Relaxed structures: Fm-3m CaF2(111) on I4/mmm Ca4As2O(001)

5 cells of CaF2(111) on 3 of Ca4As2O(001), with [1-21] along [1-10]; the film is strained by +0.2% and −3.6% in the plane and +1.9% along its normal. The learned potential PET-MAD placed the film on the substrate, for up to three pairs of terminations. DFT then relaxed up to 6 Å on each side of the interface, with the rest of the substrate held and the rest of the film rigid, and the same atoms of each slab alone.

The interface (18 As, 66 Ca, 60 F and 9 O atoms), relaxed in r2SCAN+rVV10:
153
Lattice="4.5304 4.5304 0 -9.0607 4.5304 0 0 0 53.76" pbc="T T F"
Ca 0.001 0.004 6.618
Ca -4.529 4.535 6.618
Ca 0.001 4.534 6.618
As -2.268 2.263 7.024
As 2.263 2.263 7.024
As -2.268 6.793 7.024
Ca -0.003 2.265 9.138
Ca -6.798 4.53 9.136
O -4.531 4.529 9.088
Ca -2.268 4.53 9.136
O -0.001 4.529 9.088
Ca 2.263 4.53 9.136
O 4.53 4.529 9.088
Ca -4.533 6.795 9.138
Ca -0.003 6.795 9.138
As -2.265 2.265 11.236
As 2.265 2.265 11.236
As -2.265 6.795 11.236
Ca 0 0 11.765
Ca -4.53 4.53 11.765
Ca 0 4.53 11.765
Ca -2.265 2.265 14.181
Ca 2.265 2.265 14.181
Ca -2.265 6.795 14.181
As 0 0 14.71
As -4.53 4.53 14.71
As 0 4.53 14.71
Ca -4.53 2.265 16.813
O -2.265 2.265 16.813
Ca 0 2.265 16.813
O 2.265 2.265 16.813
Ca -6.795 4.53 16.813
Ca -2.265 4.53 16.813
Ca 2.265 4.53 16.813
Ca -4.53 6.795 16.813
O -2.265 6.795 16.813
As 0 0 18.915
As -4.53 4.53 18.915
As 0 4.53 18.915
Ca -2.265 2.265 19.445
Ca 2.265 2.265 19.445
Ca -2.265 6.795 19.445
Ca 0 0 21.86
Ca -4.53 4.53 21.86
Ca 0 4.53 21.86
As -2.265 2.265 22.389
As 2.265 2.265 22.389
As -2.265 6.795 22.389
Ca -6.797 4.531 24.443
Ca -4.531 6.795 24.441
O -0.004 0.006 24.496
Ca -0.008 2.288 24.542
O -4.525 4.528 24.495
Ca -2.243 4.525 24.539
O 0.006 4.538 24.455
Ca 2.254 4.536 24.494
Ca 0.005 6.787 24.495
As -2.272 2.26 26.646
As -6.759 6.739 26.637
As -2.323 6.834 26.636
Ca -4.569 4.586 26.955
Ca -4.48 9.019 26.953
Ca 0.138 4.679 27.306
F -8.6 4.414 29.183
F -4.651 5 29.183
F 1.282 3.72 29.338
F -0.797 5.807 29.325
F -2.061 2.477 29.909
Ca -6.912 5.889 29.852
Ca -3.19 6.691 29.866
Ca -4.156 3.019 30.343
Ca 3.012 4.913 30.345
Ca -0.586 3.948 30.575
F -6.344 3.696 30.799
F -5.371 7.253 30.803
F 0.222 1.838 31.087
F -2.695 4.763 31.087
F 0.934 5.473 31.313
F -4.237 3.119 32.639
F 3.11 4.832 32.641
F -6.848 5.763 32.641
F -3.305 6.752 32.636
F -0.61 3.927 32.801
Ca -6.328 3.698 33.442
Ca -5.372 7.272 33.442
Ca 0.095 1.822 33.484
Ca -2.715 4.632 33.484
Ca 0.95 5.489 33.553
F -2.078 2.461 34.292
F 1.588 3.375 34.286
F -8.403 4.287 34.309
F -4.781 5.196 34.308
F -1.164 6.126 34.285
F 0.019 1.84 35.854
F -6.324 3.652 35.854
F -2.7 4.558 35.854
F 0.925 5.464 35.854
F -5.418 7.277 35.854
Ca -2.083 2.456 36.669
Ca 1.541 3.362 36.669
Ca -8.426 4.268 36.669
Ca -4.801 5.174 36.669
Ca -1.177 6.08 36.669
F -4.185 3.071 37.482
F -0.561 3.977 37.482
F 3.063 4.883 37.482
F -6.904 5.789 37.482
F -3.279 6.695 37.482
F -2.096 2.444 39.047
F 1.529 3.35 39.047
F -8.438 4.256 39.047
F -4.814 5.162 39.047
F -1.19 6.068 39.047
Ca -4.197 3.06 39.861
Ca -0.573 3.966 39.861
Ca 3.051 4.872 39.861
Ca -6.916 5.778 39.861
Ca -3.291 6.684 39.861
F 0.043 1.862 40.675
F -6.3 3.675 40.675
F -2.675 4.581 40.675
F 0.949 5.487 40.675
F -5.394 7.299 40.675
F -4.224 3.032 42.238
F -0.6 3.938 42.238
F 3.025 4.844 42.238
F -6.942 5.75 42.238
F -3.318 6.656 42.238
Ca 0.012 1.833 43.059
Ca -6.331 3.646 43.059
Ca -2.707 4.552 43.059
Ca 0.918 5.458 43.059
Ca -5.425 7.27 43.059
F -2.09 2.446 43.871
F 1.534 3.352 43.871
F -8.432 4.258 43.871
F -4.808 5.164 43.871
F -1.184 6.07 43.871
F -0.007 1.809 45.412
F -6.349 3.621 45.412
F -2.725 4.527 45.412
F 0.899 5.433 45.412
F -5.443 7.245 45.412
Ca -2.111 2.422 46.233
Ca 1.513 3.328 46.233
Ca -8.454 4.234 46.233
Ca -4.83 5.14 46.233
Ca -1.205 6.046 46.233
F -4.223 3.028 47.079
F -0.599 3.934 47.079
F 3.026 4.84 47.079
F -6.941 5.747 47.079
F -3.317 6.653 47.079

The strained slab of Fm-3m CaF2(111) alone (30 Ca and 60 F atoms), relaxed in r2SCAN+rVV10:
90
Lattice="4.5304 4.5304 0 -9.0607 4.5304 0 0 0 30.72" pbc="T T F"
F -2.038 2.502 6.571
F 1.586 3.408 6.571
F -8.381 4.314 6.571
F -4.757 5.22 6.571
F -1.132 6.126 6.571
Ca -4.151 3.108 7.402
Ca -0.527 4.013 7.403
Ca 3.097 4.92 7.403
Ca -6.87 5.826 7.403
Ca -3.245 6.732 7.403
F 0.087 1.909 8.22
F -6.255 3.721 8.22
F -2.631 4.628 8.22
F 0.993 5.534 8.22
F -5.349 7.346 8.22
F -4.177 3.083 9.761
F -0.553 3.989 9.761
F 3.072 4.895 9.761
F -6.895 5.801 9.761
F -3.271 6.707 9.761
Ca 0.059 1.883 10.578
Ca -6.283 3.695 10.578
Ca -2.659 4.601 10.578
Ca 0.966 5.508 10.578
Ca -5.377 7.32 10.578
F -2.046 2.496 11.391
F 1.578 3.402 11.391
F -8.389 4.308 11.39
F -4.764 5.214 11.39
F -1.14 6.12 11.39
F 0.03 1.856 12.95
F -6.312 3.669 12.95
F -2.688 4.575 12.95
F 0.936 5.481 12.95
F -5.406 7.293 12.95
Ca -2.071 2.472 13.764
Ca 1.553 3.378 13.764
Ca -8.414 4.285 13.764
Ca -4.79 5.191 13.764
Ca -1.165 6.097 13.764
F -4.174 3.087 14.578
F -0.549 3.993 14.578
F 3.075 4.899 14.578
F -6.892 5.805 14.578
F -3.268 6.711 14.578
F -2.084 2.461 16.142
F 1.54 3.367 16.142
F -8.427 4.273 16.142
F -4.802 5.179 16.142
F -1.178 6.085 16.142
Ca -4.186 3.076 16.956
Ca -0.561 3.982 16.956
Ca 3.063 4.889 16.956
Ca -6.904 5.795 16.956
Ca -3.28 6.701 16.956
F 0.055 1.879 17.77
F -6.288 3.691 17.77
F -2.664 4.597 17.77
F 0.961 5.503 17.77
F -5.382 7.315 17.77
F -4.212 3.048 19.333
F -0.588 3.954 19.333
F 3.036 4.86 19.333
F -6.931 5.766 19.333
F -3.306 6.672 19.333
Ca 0.023 1.85 20.154
Ca -6.319 3.662 20.154
Ca -2.695 4.568 20.154
Ca 0.929 5.474 20.154
Ca -5.413 7.286 20.154
F -2.078 2.462 20.966
F 1.546 3.368 20.966
F -8.421 4.274 20.966
F -4.796 5.18 20.966
F -1.172 6.086 20.966
F 0.005 1.825 22.507
F -6.338 3.638 22.507
F -2.713 4.544 22.507
F 0.911 5.45 22.507
F -5.432 7.262 22.507
Ca -2.1 2.438 23.328
Ca 1.524 3.344 23.328
Ca -8.442 4.25 23.328
Ca -4.818 5.156 23.328
Ca -1.194 6.062 23.328
F -4.211 3.045 24.174
F -0.587 3.951 24.174
F 3.037 4.857 24.174
F -6.93 5.763 24.174
F -3.305 6.669 24.174
